Relaxed surfaces of YCdNaF6 (P3)

Miller indices refer to the conventional cell with roughly a = 6.0 Å, c = 3.5 Å. A slab's termination, or an adsorbate's site, needn't be the most stable one. Unless it was free, the lattice is the bulk crystal's, which may come from another functional.

A (11-20) slab (4 Cd, 24 F, 4 Na and 4 Y atoms), relaxed in r2SCAN+rVV10 with the first 13 atoms held:
36
Lattice="3.5125 0 0 0 10.2377 0 0 0 26.9513" pbc="T T F"
F 1.697 8.187 11.407
Na 1.053 0 12.056
Cd 1.723 3.413 12.056
Y 3.444 6.825 12.056
F 3.466 1.935 12.741
F 3.466 4.744 12.994
F 3.466 8.678 13.391
F 1.697 6.707 13.561
F 1.697 0.463 14.157
F 1.697 3.068 14.362
Y 3.444 1.706 15.012
Na 1.053 5.119 15.012
Cd 1.723 8.531 15.012
F 1.743 7.006 7.708
F 1.711 0.465 8.185
F 1.677 2.995 8.343
Na 1.159 5.289 8.919
Y 3.449 1.711 9.094
Cd 1.738 8.507 9.11
F 3.472 7.058 9.847
F 3.484 9.847 9.948
F 3.473 3.529 10.394
F 1.705 1.56 10.592
F 1.695 5.559 11.195
F 3.429 7.009 15.637
F 3.471 9.824 15.946
F 3.455 3.58 16.33
F 1.701 1.543 16.533
F 1.641 5.587 17.168
F 1.653 8.139 17.305
Y 3.398 6.81 17.857
Cd 1.784 3.376 18.033
Na 0.783 10.2 18.168
F 0.064 2.112 18.674
F 3.371 4.891 18.926
F 3.435 8.355 19.245

A (11-20) slab (6 Cd, 36 F, 6 Na and 6 Y atoms), relaxed in r2SCAN+rVV10 with the first 20 atoms held:
54
Lattice="3.5125 0 0 0 10.2377 0 0 0 32.862" pbc="T T F"
F 3.466 8.678 13.391
F 1.697 6.707 13.561
F 1.697 0.463 14.157
F 1.697 3.068 14.362
Y 3.444 1.706 15.012
Na 1.053 5.119 15.012
Cd 1.723 8.531 15.012
F 3.466 7.054 15.696
F 3.466 9.863 15.949
F 3.466 3.559 16.346
F 1.697 1.588 16.516
F 1.697 5.582 17.112
F 1.697 8.187 17.318
Na 1.053 0 17.967
Cd 1.723 3.413 17.967
Y 3.444 6.825 17.967
F 3.466 1.935 18.651
F 3.466 4.744 18.904
F 3.466 8.678 19.301
F 1.697 6.707 19.472
F 1.713 6.71 7.892
F 1.711 0.314 8.164
F 1.694 2.851 8.218
Na 3.47 5.436 8.54
Y 3.452 1.653 9.065
Cd 1.717 8.454 9.155
F 3.467 7.187 9.875
F 3.475 9.837 9.961
F 3.457 3.512 10.306
F 1.698 1.543 10.552
F 1.704 5.598 11.176
F 1.704 8.226 11.465
Cd 1.717 3.438 11.983
Na 0.996 0.009 12.069
Y 3.451 6.817 12.073
F 3.462 1.956 12.706
F 3.472 4.72 12.961
F 1.7 0.467 20.075
F 1.701 3.041 20.283
Na 1.154 5.089 20.909
Cd 1.713 8.554 20.889
Y 3.451 1.703 20.96
F 3.435 6.997 21.52
F 3.47 9.826 21.863
F 3.461 3.591 22.242
F 1.706 1.543 22.471
F 1.649 5.587 23.073
F 1.658 8.143 23.184
Y 3.405 6.819 23.736
Cd 1.787 3.391 23.962
Na 0.818 10.203 24.09
F 0.067 2.121 24.593
F 3.384 4.903 24.829
F 3.436 8.365 25.128
